Relaxed structures from a DFT study of F on O's site in a stack of amorphous HfO2 between TiN(001) electrodes

They can include metastable forms and reference structures, such as a clean host or a free molecule. Learned potentials proposed many of the starting structures, and made any amorphous part.

A periodic cell (FHf53N65O105Ti65), relaxed in r2SCAN:
289
Lattice="10.79 0 0 0 10.79 0 -0.3902 -0.1193 27.2244" pbc="T T T"
Ti 2.407 0.713 0.049
Ti 5.702 5.726 0.035
N 1.152 6.943 0.038
N 0.327 0.318 0.065
N 4.484 1.163 0.052
Ti 6.546 1.68 0.073
N 8.633 1.995 0.069
Ti 10.693 2.316 0.096
Ti 8.168 4.073 0.07
Ti 1.624 4.932 0.063
N 7.78 6.155 0.054
Ti 9.856 6.561 0.089
Ti 3.243 7.346 0.052
Ti 7.324 8.144 0.067
Ti 0.753 9.041 0.103
Ti 4.872 9.884 0.081
Ti 9.078 10.777 0.118
N 2.411 0.743 2.136
Ti 4.488 1.158 2.129
N 6.555 1.585 2.145
N 10.711 2.4 2.138
Ti 2.008 2.806 2.101
N 4.067 3.237 2.095
Ti 6.135 3.643 2.102
N 8.211 4.069 2.14
Ti 10.3 4.483 2.097
N 1.583 4.884 2.117
Ti 3.637 5.311 2.093
N 5.72 5.724 2.099
Ti 7.793 6.148 2.143
N 9.872 6.554 2.148
Ti 1.161 6.952 2.149
N 3.239 7.379 2.116
Ti 5.324 7.804 2.135
N 7.381 8.221 2.127
Ti 9.453 8.623 2.084
Ti 2.827 9.458 2.059
N 4.893 9.877 2.143
Ti 6.955 10.314 2.076
Ti 0.333 0.339 2.166
Ti 8.634 1.994 2.151
N 0.75 9.043 2.158
N 9.049 10.715 2.159
Ti 10.712 2.405 4.242
N 2 2.821 4.229
Ti 4.07 3.243 4.219
N 6.144 3.653 4.225
Ti 8.222 4.065 4.239
N 10.3 4.483 4.233
Ti 1.595 4.894 4.213
N 3.656 5.31 4.232
Ti 5.72 5.728 4.224
N 7.81 6.144 4.244
N 1.169 6.972 4.233
Ti 3.241 7.399 4.227
N 5.323 7.804 4.221
Ti 7.404 8.235 4.248
Ti 0.755 9.059 4.247
N 2.833 9.466 4.241
Ti 4.904 9.876 4.244
N 6.979 10.294 4.245
N 0.342 0.334 4.275
Ti 2.419 0.736 4.265
N 4.488 1.167 4.255
Ti 6.569 1.568 4.266
N 8.639 1.992 4.271
Ti 9.885 6.564 4.263
N 9.471 8.635 4.251
Ti 9.054 10.703 4.288
N 4.075 3.238 6.341
Ti 6.154 3.644 6.338
N 8.231 4.062 6.345
Ti 10.318 4.486 6.35
N 5.741 5.728 6.312
Ti 1.161 6.978 6.311
N 3.255 7.392 6.316
Ti 5.35 7.815 6.306
N 7.418 8.22 6.346
Ti 0.347 0.347 6.388
N 2.415 0.77 6.366
Ti 4.489 1.193 6.401
N 6.572 1.576 6.36
Ti 8.639 2.003 6.403
N -0.074 2.412 6.386
Ti 1.99 2.825 6.353
N 1.59 4.901 6.373
Ti 3.676 5.287 6.383
Ti 7.818 6.128 6.364
N 9.896 6.554 6.358
Ti 9.499 8.631 6.4
N 0.762 9.057 6.353
Ti 2.832 9.486 6.42
N 4.916 9.889 6.355
Ti 6.991 10.289 6.4
N 9.063 10.711 6.394
Ti 3.267 7.363 8.282
Ti 2.4 0.801 8.421
Ti 6.56 1.56 8.411
Ti 4.069 3.314 8.419
N 6.151 3.653 8.396
Ti 8.221 4.02 8.4
Ti 5.724 5.75 8.37
Ti 9.989 6.526 8.419
N 1.199 6.991 8.421
N 5.339 7.811 8.412
Ti 7.404 8.243 8.396
Ti 0.77 9.018 8.4
Ti 4.977 9.825 8.4
Ti -0.043 2.487 8.486
N 1.997 2.85 8.463
N 10.313 4.488 8.456
Ti 1.558 4.915 8.498
N 7.83 6.128 8.483
N 2.874 9.44 8.545
Ti 9.064 10.701 8.461
N 0.372 0.356 8.585
N 4.483 1.197 8.578
N 8.612 1.984 8.632
N 3.66 5.359 8.569
N 9.532 8.628 8.586
N 6.996 10.262 8.59
O 5.74 5.777 10.439
O 10.523 2.316 10.507
O 7.661 8.166 10.488
O 0.824 9.222 10.509
O 2.522 0.591 10.649
O 6.58 1.321 10.607
O 4.099 3.363 10.617
O 8.184 4.05 10.568
O 1.699 5.24 10.625
Hf 7.691 6.003 10.599
O 9.854 6.508 10.597
Hf 2.914 9.255 10.659
O 4.848 10.064 10.661
O 9.074 10.69 10.657
Hf 4.507 1.453 10.766
Hf 3.779 5.35 10.783
Hf 8.503 2.144 10.936
Hf 0.459 0.574 11.12
Hf 9.735 8.563 11.107
O 3.489 7.413 11.223
Hf 6.823 9.911 11.259
Hf 0.443 5.675 12.11
O 5.795 8.505 12.577
O 8.403 9.084 12.634
O 7.705 6.174 12.66
O 10.517 7.517 12.723
O -0.054 10.057 12.709
O 1.284 1.466 12.766
O 9.437 1.734 12.815
O 2.612 9.333 12.818
O 7.026 0.279 12.942
O 4.334 1.606 12.875
O 4.279 5.479 12.874
O 6.65 3.35 12.959
F 1.639 4.038 12.972
O 9.922 4.41 12.983
Hf 4.067 7.551 13.3
O 1.794 6.578 13.529
Hf 2.788 0.608 13.802
Hf 7.947 4.545 13.828
Hf 7.31 7.803 13.807
Hf 9.038 -0.037 13.856
Hf 4.899 3.763 13.882
Hf 0.265 2.819 14.004
Hf 0.957 8.586 13.969
Hf 6.046 0.605 14.687
O 5.598 7.187 14.696
O 4.397 10.193 14.661
O 2.207 2.116 14.991
O 7.503 9.416 15.04
O 6.234 4.682 15.08
O 2.98 7.846 15.142
O 10.147 9.389 15.111
O 7.91 1.175 15.18
O 1.846 10.159 15.221
O 10.48 1.294 15.307
O 5.005 2.22 15.286
O 9 3.703 15.326
O 8.227 6.369 15.282
O 0.603 4.52 15.384
O 3.531 4.47 15.457
Hf 2.084 5.894 15.529
O 0.346 6.964 16.156
Hf 9.775 5.341 16.473
Hf 6.231 6.252 16.451
Hf 3.784 9.407 16.455
Hf 3.401 2.627 16.577
Hf 0.356 10.438 16.612
Hf 8.944 2.154 16.668
O 6.019 10.592 16.703
Hf 7.801 9.577 17.046
O 4.858 7.772 17.093
O 3.43 0.652 17.187
O 9.251 0.234 17.314
O 7.242 2.352 17.597
O 10.155 3.531 17.645
O 2.32 6.307 17.612
O 7.69 5.193 17.654
O 1.941 9.237 17.683
O 7.259 7.749 17.845
O 5.067 5.286 17.864
O 0.993 1.036 17.991
O 2.261 3.598 17.976
O 10.129 8.987 17.995
O 4.825 2.641 18.062
Hf 0.796 7.527 18.29
O 10.049 6.183 18.371
O 4.412 9.755 18.55
Hf 5.759 0.851 18.582
Hf 6.383 3.836 18.686
O 7.414 10.433 18.859
Hf 2.604 0.026 19.046
Hf 3.29 5.153 18.973
Hf 0.646 2.786 19.099
Hf 5.321 7.996 19.1
Hf 8.317 6.453 19.432
O 9.643 1.546 19.616
Hf 9.487 10.295 19.588
O 6.746 2.106 20.011
O 3.8 6.97 19.987
O 6.394 6.55 20.124
O 0.636 10.128 20.129
O 4.388 0.947 20.166
O 7.695 4.475 20.185
O 8.573 8.458 20.177
O 4.708 4.198 20.258
O 1.169 6.982 20.263
O 1.927 1.608 20.374
O 2.08 4.297 20.435
O 10.344 3.704 20.568
O 5.894 9.217 20.652
Hf 8.489 2.708 20.807
O 2.984 9.602 20.766
O 9.365 6.235 21.202
Hf 3.404 2.834 21.505
Hf 0.425 5.303 21.473
Hf 5.687 5.372 21.721
O 8.996 10.636 21.74
Hf 2.709 7.62 21.752
Hf 4.673 10.39 21.793
Hf 1.472 -0.021 21.853
Hf 7.612 9.056 21.857
O 3.266 0.942 22.531
O 8.365 2.361 22.741
O 4.932 3.513 22.723
O 4.111 6.173 22.681
O 6.61 7.236 22.681
O 1.657 6.218 22.804
O 4.183 8.663 22.81
O 1.635 9.097 22.919
O 6.385 10.368 22.948
O 0.496 1.218 23.037
O 2.193 3.527 22.969
O 7.067 4.776 23.005
O 10.056 4.787 23.113
Hf 8.532 6.181 23.068
O 8.967 8.199 23.094
Hf 9.402 1.028 23.6
Hf 2.941 5.232 24.308
Hf 5.151 7.564 24.316
Hf 5.931 3.602 24.618
Hf 1.71 2.392 24.7
O 8.55 10.523 24.934
O 5.114 5.565 24.989
O 3.057 7.251 24.999
Hf 2.316 9.273 24.957
O 6.119 1.623 25.07
O 10.33 2.312 25.059
O 3.599 3.318 25.109
Hf 9.843 4.336 25.114
O 9.249 6.398 25.05
O 6.931 8.293 25.124
Hf 9.2 8.48 25.114
O 4.534 9.547 25.137
Hf 6.383 10.452 25.071
O 2.12 0.504 25.151
O 7.858 3.907 25.241
O 1.183 4.577 25.16
O 0.331 8.938 25.223
N 1.607 2.645 27.065
N 5.732 3.57 27.064
N 2.432 9.304 27.128
Ti 3.682 3.101 27.216
N 9.905 4.346 27.218
N 3.245 5.192 27.183
N 4.922 7.665 27.198
N 9.04 8.532 27.219
N 6.569 10.222 27.182

A periodic cell (FHf53N65O105Ti65), relaxed in r2SCAN:
289
Lattice="10.79 0 0 0 10.79 0 -0.3902 -0.1193 27.2244" pbc="T T T"
Ti 2.388 0.714 0.05
Ti 5.686 5.73 0.033
N 1.133 6.948 0.04
N 0.309 0.321 0.063
N 4.465 1.168 0.055
Ti 6.526 1.683 0.071
N 8.612 2 0.065
Ti 10.672 2.321 0.093
Ti 8.151 4.077 0.068
Ti 1.598 4.937 0.065
N 7.763 6.162 0.055
Ti 9.837 6.566 0.089
Ti 3.223 7.354 0.052
Ti 7.311 8.153 0.064
Ti 0.735 9.043 0.101
Ti 4.858 9.891 0.082
Ti 9.06 10.781 0.115
N 2.393 0.746 2.136
Ti 4.47 1.163 2.134
N 6.538 1.589 2.143
Ti 8.618 1.996 2.147
N 10.693 2.404 2.135
Ti 1.989 2.809 2.099
N 4.049 3.242 2.093
Ti 6.117 3.647 2.098
N 8.193 4.074 2.138
Ti 10.281 4.487 2.096
N 1.564 4.889 2.121
Ti 3.62 5.316 2.096
N 5.703 5.729 2.1
Ti 7.774 6.155 2.143
N 9.855 6.56 2.147
Ti 1.144 6.957 2.15
N 3.222 7.383 2.119
Ti 5.307 7.808 2.135
N 7.365 8.227 2.127
Ti 9.438 8.629 2.08
Ti 2.809 9.461 2.063
N 4.876 9.881 2.142
Ti 6.939 10.319 2.072
Ti 0.314 0.342 2.164
N 0.732 9.047 2.157
N 9.031 10.719 2.156
Ti 10.695 2.412 4.239
N 1.984 2.826 4.226
Ti 4.054 3.246 4.225
N 6.126 3.657 4.221
Ti 8.205 4.07 4.235
N 10.283 4.488 4.231
Ti 1.578 4.898 4.216
N 3.639 5.314 4.23
Ti 5.702 5.732 4.224
N 7.792 6.148 4.244
N 1.154 6.977 4.239
Ti 3.225 7.403 4.232
N 5.306 7.807 4.223
Ti 0.74 9.062 4.248
N 2.819 9.469 4.245
Ti 4.888 9.879 4.243
N 6.963 10.298 4.246
N 0.326 0.339 4.272
Ti 2.402 0.74 4.264
N 4.472 1.169 4.254
Ti 6.554 1.57 4.264
N 8.622 1.998 4.266
Ti 9.869 6.57 4.265
Ti 7.387 8.241 4.251
N 9.457 8.639 4.254
Ti 9.038 10.706 4.288
Ti 1.982 2.831 6.348
N 4.06 3.243 6.346
Ti 6.133 3.649 6.331
N 8.212 4.067 6.341
Ti 10.301 4.495 6.346
N 5.721 5.73 6.32
Ti 1.15 6.985 6.323
N 3.239 7.394 6.33
Ti 5.33 7.815 6.31
N 7.402 8.223 6.342
Ti 0.336 0.355 6.384
N 2.405 0.771 6.367
Ti 4.478 1.19 6.388
N 6.558 1.578 6.356
Ti 8.62 2.008 6.396
N -0.089 2.421 6.372
N 1.577 4.906 6.377
Ti 3.659 5.293 6.364
Ti 7.797 6.132 6.365
N 9.88 6.559 6.353
Ti 9.488 8.634 6.412
N 0.752 9.063 6.351
Ti 2.821 9.483 6.431
N 4.903 9.888 6.358
Ti 6.977 10.29 6.407
N 9.049 10.716 6.383
Ti 3.261 7.329 8.316
Ti 2.389 0.826 8.406
Ti 6.54 1.562 8.404
Ti 4.064 3.32 8.428
N 6.138 3.652 8.385
Ti 8.189 4.028 8.393
N 10.3 4.499 8.447
Ti 5.661 5.732 8.384
Ti 9.979 6.507 8.4
N 5.322 7.801 8.42
Ti 7.366 8.232 8.383
Ti 0.794 9.042 8.395
Ti 4.963 9.822 8.41
Ti 9.065 10.735 8.439
Ti -0.066 2.507 8.46
N 1.986 2.853 8.464
Ti 1.579 4.912 8.482
N 7.796 6.126 8.491
N 1.186 6.987 8.457
N 2.871 9.448 8.542
N 0.368 0.387 8.58
N 4.468 1.19 8.597
N 8.591 1.997 8.614
N 3.635 5.34 8.604
N 9.534 8.634 8.589
N 6.994 10.262 8.604
O 10.473 2.391 10.462
O 4.176 3.335 10.517
O 5.671 5.721 10.478
O 7.643 8.163 10.461
O 0.822 9.336 10.508
O 6.576 1.337 10.601
O 8.152 4.067 10.588
Hf 7.606 6.005 10.602
O 9.787 6.491 10.557
O 4.878 10.024 10.633
O 9.12 10.725 10.643
Hf 2.921 9.221 10.653
O 2.524 0.581 10.767
Hf 4.507 1.429 10.805
O 1.738 5.182 10.781
Hf 8.489 2.165 10.921
Hf 9.728 8.571 10.861
Hf 0.463 0.688 11.091
Hf 3.778 5.274 11.137
O 3.526 7.396 11.232
Hf 6.883 9.95 11.188
Hf 0.34 5.782 12.024
O -0.009 7.753 12.442
O 6.082 8.526 12.536
O 1.259 1.973 12.614
O 8.661 9.145 12.584
O 7.881 6.155 12.652
O 9.396 1.74 12.803
F 3.237 3.838 12.789
O 2.769 9.28 12.809
O 7.091 0.259 12.895
O 4.318 1.135 12.87
O 0.481 10.426 12.946
O 6.584 3.407 13.034
O 10.064 4.407 13.016
O 4.551 5.822 13.052
Hf 4.369 7.854 13.355
Hf 2.443 0.598 13.55
O 1.551 6.357 13.623
Hf 7.611 7.822 13.8
Hf 9.083 0.006 13.905
Hf 7.991 4.531 13.86
Hf 1.131 8.535 13.927
Hf 4.903 3.965 14.031
Hf 0.177 2.813 14.136
Hf 5.888 0.61 14.478
O 4.629 9.818 14.573
O 5.907 7.34 14.738
O 2.065 2.063 14.955
O 10.347 9.256 15.012
O 7.781 1.157 15.135
O 2.986 7.779 15.086
O 7.783 9.405 15.054
O 4.874 2.224 15.197
O 6.353 4.747 15.189
O 8.431 6.31 15.24
O 2.011 10.189 15.246
O 10.373 1.182 15.292
O 9.059 3.583 15.29
O 0.675 4.422 15.417
O 3.584 4.499 15.621
Hf 2.103 5.897 15.569
O 0.413 6.84 16.305
Hf 3.861 9.42 16.434
Hf 3.262 2.574 16.495
Hf 9.832 5.244 16.541
Hf 6.381 6.347 16.467
Hf 0.377 10.281 16.599
O 5.894 10.62 16.601
Hf 8.819 2.04 16.667
O 4.941 7.821 17.024
Hf 7.578 9.612 17.047
O 9.199 0.079 17.254
O 3.592 0.728 17.314
O 7.05 2.369 17.482
O 10.068 3.402 17.622
O 7.811 5.201 17.618
O 2.463 6.244 17.697
O 2.006 9.188 17.662
O 7.34 7.748 17.846
O 1.006 0.932 17.935
O 2.085 3.532 17.884
O 5.262 5.568 18.028
O 10.284 8.928 18.045
O 4.612 3.044 18.076
Hf 0.906 7.428 18.351
Hf 5.666 0.928 18.505
O 10.161 6.06 18.458
O 4.427 9.673 18.554
Hf 6.443 3.912 18.684
Hf 3.418 4.838 18.835
O 7.283 10.524 18.84
Hf 2.616 -0.039 19.049
Hf 0.605 2.68 19.07
Hf 5.256 7.832 19.105
Hf 8.402 6.464 19.431
O 9.573 1.504 19.492
Hf 9.504 10.239 19.529
O 6.708 2.179 19.927
O 4.397 0.933 20.125
O 7.858 4.447 20.085
O 3.838 6.852 20.104
O 8.585 8.48 20.148
O 6.511 6.538 20.192
O 0.607 10.144 20.163
O 1.933 1.571 20.34
O 4.797 4.201 20.314
O 1.173 6.981 20.345
O 2.158 4.26 20.395
O 10.398 3.583 20.611
O 5.868 9.106 20.648
Hf 8.486 2.663 20.763
O 2.966 9.564 20.756
O 9.419 6.229 21.205
Hf 3.402 2.833 21.534
Hf 0.458 5.236 21.477
Hf 5.626 5.445 21.747
O 8.951 10.661 21.702
Hf 2.691 7.578 21.769
Hf 7.592 9.055 21.833
Hf 4.675 10.339 21.75
Hf 1.476 -0.025 21.864
O 3.281 0.925 22.499
O 8.334 2.365 22.709
O 6.58 7.263 22.733
O 4.872 3.555 22.772
O 1.647 6.17 22.83
O 4.085 6.206 22.772
O 4.148 8.684 22.843
O 7.051 4.786 22.948
O 1.611 9.091 22.925
O 6.369 10.365 22.923
O 0.473 1.206 23.029
O 2.144 3.506 22.961
Hf 8.528 6.173 23.039
O 10.042 4.766 23.108
O 8.947 8.201 23.074
Hf 9.37 1.028 23.565
Hf 5.134 7.576 24.343
Hf 2.924 5.236 24.351
Hf 5.908 3.611 24.626
Hf 1.671 2.393 24.706
Hf 2.301 9.276 24.943
O 8.533 10.529 24.915
O 10.3 2.314 25.048
O 5.111 5.57 25.023
O 9.231 6.402 25.031
O 3.028 7.255 25.034
O 2.104 0.508 25.145
O 6.098 1.63 25.067
O 3.563 3.317 25.119
Hf 9.819 4.338 25.106
O 6.922 8.311 25.14
Hf 9.182 8.483 25.097
Hf 6.368 10.46 25.061
O 7.833 3.922 25.229
O 1.154 4.575 25.169
O 0.316 8.939 25.226
O 4.52 9.557 25.152
N 1.584 2.645 27.069
N 5.712 3.574 27.062
N 2.415 9.309 27.127
Ti 3.659 3.1 27.215
N 9.884 4.351 27.215
N 3.223 5.197 27.18
N 4.907 7.671 27.197
N 9.024 8.536 27.208
N 6.552 10.23 27.176

A periodic cell (FHf53N65O105Ti65), relaxed in r2SCAN:
289
Lattice="10.79 0 0 0 10.79 0 -0.3902 -0.1193 27.2244" pbc="T T T"
Ti 2.397 0.716 0.047
Ti 5.698 5.721 0.03
N 1.143 6.938 0.034
N 9.422 8.643 -0.002
N 0.319 0.312 0.064
N 4.474 1.158 0.054
Ti 6.531 1.673 0.072
N 8.623 1.989 0.067
Ti 10.687 2.317 0.088
Ti 8.165 4.061 0.062
Ti 1.612 4.925 0.051
N 7.77 6.149 0.054
Ti 9.845 6.546 0.086
Ti 3.238 7.338 0.054
Ti 7.313 8.14 0.069
Ti 0.748 9.034 0.102
Ti 4.864 9.878 0.079
Ti 9.068 10.777 0.12
N 2.394 0.736 2.135
Ti 4.47 1.153 2.133
N 6.539 1.577 2.144
N 10.696 2.393 2.138
Ti 1.993 2.8 2.105
N 4.052 3.23 2.09
Ti 6.118 3.635 2.094
N 8.196 4.062 2.138
Ti 10.287 4.476 2.078
N 1.568 4.877 2.112
Ti 3.619 5.303 2.09
N 5.704 5.717 2.095
Ti 7.78 6.137 2.146
N 9.858 6.544 2.147
Ti 1.145 6.943 2.145
N 3.223 7.372 2.115
Ti 5.307 7.795 2.135
N 7.366 8.213 2.126
Ti 9.44 8.613 2.088
Ti 2.808 9.449 2.06
N 4.876 9.869 2.142
Ti 6.94 10.307 2.071
Ti 0.318 0.332 2.159
Ti 8.617 1.99 2.157
N 0.733 9.035 2.159
N 9.032 10.706 2.157
Ti 10.685 2.398 4.248
N 1.976 2.81 4.225
Ti 4.052 3.235 4.22
N 6.122 3.643 4.218
Ti 8.201 4.054 4.246
N 10.277 4.472 4.244
Ti 1.567 4.882 4.224
N 3.633 5.301 4.22
Ti 5.696 5.718 4.225
N 7.787 6.133 4.242
N 1.145 6.964 4.23
Ti 3.217 7.389 4.227
N 5.299 7.795 4.223
Ti 7.38 8.228 4.245
N 9.447 8.625 4.247
N 2.809 9.457 4.247
Ti 4.882 9.865 4.249
N 0.316 0.323 4.275
Ti 2.393 0.723 4.265
N 4.463 1.154 4.256
Ti 6.544 1.554 4.261
N 8.614 1.981 4.259
Ti 9.866 6.544 4.265
Ti 0.728 9.05 4.252
N 6.954 10.285 4.251
Ti 9.026 10.696 4.274
Ti 1.962 2.795 6.344
N 4.047 3.224 6.333
Ti 6.134 3.628 6.332
N 8.202 4.048 6.348
N 1.56 4.888 6.337
N 5.71 5.717 6.305
Ti 1.125 6.979 6.31
N 3.222 7.383 6.32
Ti 5.322 7.812 6.31
N 7.385 8.211 6.343
Ti 0.316 0.336 6.399
N 2.381 0.75 6.373
Ti 4.447 1.169 6.396
N 6.538 1.561 6.365
Ti 8.606 1.985 6.365
N 10.683 2.397 6.377
Ti 10.285 4.472 6.398
Ti 3.641 5.28 6.362
Ti 7.791 6.124 6.354
N 9.865 6.547 6.355
Ti 9.457 8.616 6.388
N 0.728 9.048 6.363
Ti 2.807 9.478 6.431
N 4.882 9.875 6.366
Ti 6.95 10.276 6.422
N 9.028 10.697 6.402
Ti 5.654 5.736 8.348
Ti 3.221 7.35 8.299
Ti 2.337 0.792 8.435
Ti 6.557 1.557 8.425
Ti 10.662 2.416 8.449
N 1.964 2.82 8.433
Ti 4.057 3.292 8.402
N 6.126 3.632 8.405
Ti 8.158 3.965 8.394
Ti 1.592 4.898 8.41
Ti 9.957 6.544 8.406
N 1.159 6.986 8.421
N 5.302 7.8 8.416
Ti 7.399 8.236 8.396
Ti 0.698 9.017 8.419
Ti 4.927 9.808 8.424
N 8.589 1.974 8.52
N 3.63 5.336 8.544
N 7.78 6.106 8.467
N 9.477 8.612 8.53
Ti 9.014 10.725 8.495
N 0.306 0.359 8.65
N 4.438 1.181 8.576
N 10.302 4.474 8.617
N 2.82 9.426 8.569
N 6.952 10.246 8.654
O 1.646 5.048 10.45
O 5.647 5.712 10.416
O 7.665 8.133 10.494
O 6.493 1.37 10.617
O 10.409 2.436 10.624
O 4.05 3.334 10.569
O 8.275 4.061 10.56
Hf 7.56 6.025 10.565
O 9.764 6.404 10.58
O 0.732 9.2 10.557
O 8.964 0.016 10.724
O 2.42 0.57 10.678
Hf 2.841 9.238 10.702
O 4.799 10.06 10.658
Hf 4.386 1.418 10.767
Hf 3.662 5.313 10.808
Hf 10.609 4.497 10.963
O 3.416 7.364 11.138
Hf 0.265 0.544 11.18
Hf 6.832 9.919 11.185
Hf 9.795 8.362 11.343
Hf 8.161 2.212 11.471
O 5.729 8.51 12.531
F 1.32 3.927 12.619
O 7.636 6.161 12.616
O 8.316 9.078 12.615
O 1.21 1.382 12.787
O 9.677 4.105 12.804
O 4.287 5.376 12.812
O 2.616 9.241 12.84
O -0.109 9.946 12.789
O 7.058 0.384 12.898
O 4.281 1.649 12.862
O 9.476 1.587 12.933
O 6.84 3.241 12.87
O 10.388 7.424 12.95
Hf 3.955 7.517 13.32
O 2.027 6.622 13.604
Hf 7.173 7.787 13.733
Hf 2.731 0.54 13.789
Hf 4.906 3.704 13.843
Hf 7.98 4.613 13.848
Hf 8.996 10.62 13.874
Hf 0.258 2.815 14.009
Hf 0.898 8.354 14.101
Hf 6.065 0.542 14.725
O 5.526 7.112 14.675
O 4.367 10.224 14.671
O 2.264 2.102 14.947
O 6.245 4.639 15.013
O 7.319 9.374 14.965
O 1.689 10.112 15.137
O 8.225 6.349 15.25
O 7.978 0.996 15.316
O 5.102 2.202 15.281
O 9.042 3.73 15.318
O 3.563 4.4 15.335
O 0.63 4.538 15.316
O 3.055 7.881 15.274
O 10.565 1.384 15.427
O 9.841 9.492 15.399
Hf 2.156 5.872 15.485
O 0.394 7.065 15.906
Hf 9.839 5.396 16.403
Hf 6.269 6.254 16.439
Hf 3.858 9.398 16.482
Hf 3.473 2.587 16.56
Hf 9.013 2.198 16.681
Hf 0.414 10.528 16.652
O 6.048 10.576 16.712
Hf 8.007 9.633 16.896
O 3.374 0.626 17.103
O 4.927 7.755 17.142
O 9.371 0.359 17.483
O 7.305 2.353 17.619
O 10.217 3.589 17.647
O 7.71 5.2 17.645
O 2.261 6.311 17.595
O 7.366 7.792 17.749
O 2.006 9.267 17.703
O 5.068 5.198 17.763
O 2.358 3.613 17.946
O 1.065 1.092 18.047
O 10.187 9.029 18.009
O 4.889 2.544 18.051
O 10.098 6.283 18.259
Hf 0.864 7.611 18.352
Hf 5.882 0.812 18.621
O 4.468 9.815 18.558
Hf 6.406 3.82 18.669
O 7.51 10.37 18.787
Hf 3.336 5.208 18.935
Hf 2.665 0.075 19.053
Hf 0.711 2.845 19.105
Hf 5.448 8.088 19.092
Hf 8.37 6.479 19.385
Hf 9.525 10.331 19.576
O 9.745 1.578 19.738
O 3.87 7.036 19.935
O 6.834 2.091 20.031
O 6.443 6.591 20.071
O 0.698 10.131 20.121
O 4.445 0.988 20.19
O 4.747 4.22 20.219
O 7.699 4.507 20.175
O 8.612 8.469 20.179
O 1.214 7.039 20.271
O 1.975 1.645 20.395
O 2.114 4.342 20.39
O 10.378 3.785 20.537
O 5.966 9.323 20.647
Hf 8.548 2.764 20.833
O 3.042 9.645 20.776
O 9.414 6.253 21.169
Hf 3.446 2.857 21.482
Hf 0.473 5.338 21.476
Hf 5.748 5.388 21.686
Hf 2.785 7.653 21.736
Hf 1.508 0 21.847
Hf 4.717 10.443 21.816
O 9.052 10.631 21.776
Hf 7.663 9.076 21.86
O 3.299 0.981 22.551
O 6.657 7.243 22.643
O 4.973 3.527 22.699
O 4.162 6.179 22.654
O 8.415 2.373 22.757
O 1.712 6.258 22.794
O 4.261 8.67 22.778
O 2.215 3.562 22.936
O 1.698 9.12 22.918
O 0.531 1.237 23.041
O 7.109 4.786 22.986
Hf 8.571 6.196 23.041
O 6.432 10.387 22.964
O 10.095 4.806 23.102
O 9.01 8.203 23.098
Hf 9.429 1.008 23.593
Hf 2.954 5.241 24.29
Hf 5.168 7.564 24.3
Hf 5.936 3.601 24.609
Hf 1.721 2.394 24.665
O 8.561 10.523 24.949
O 5.121 5.563 24.979
O 9.246 6.391 25.042
O 3.077 7.259 24.983
Hf 2.316 9.276 24.966
O 6.108 1.623 25.07
O 10.345 2.309 25.059
O 3.603 3.317 25.091
Hf 9.843 4.328 25.103
O 1.194 4.573 25.144
O 6.937 8.289 25.116
Hf 9.2 8.475 25.12
O 4.538 9.546 25.127
Hf 6.391 10.454 25.075
O 2.12 0.509 25.157
O 7.856 3.897 25.236
O 0.332 8.935 25.218
N 1.601 2.644 27.066
N 5.724 3.566 27.062
N 2.426 9.302 27.134
Ti 3.67 3.1 27.211
N 9.897 4.34 27.207
N 3.239 5.187 27.181
N 4.914 7.661 27.199
N 6.56 10.214 27.185
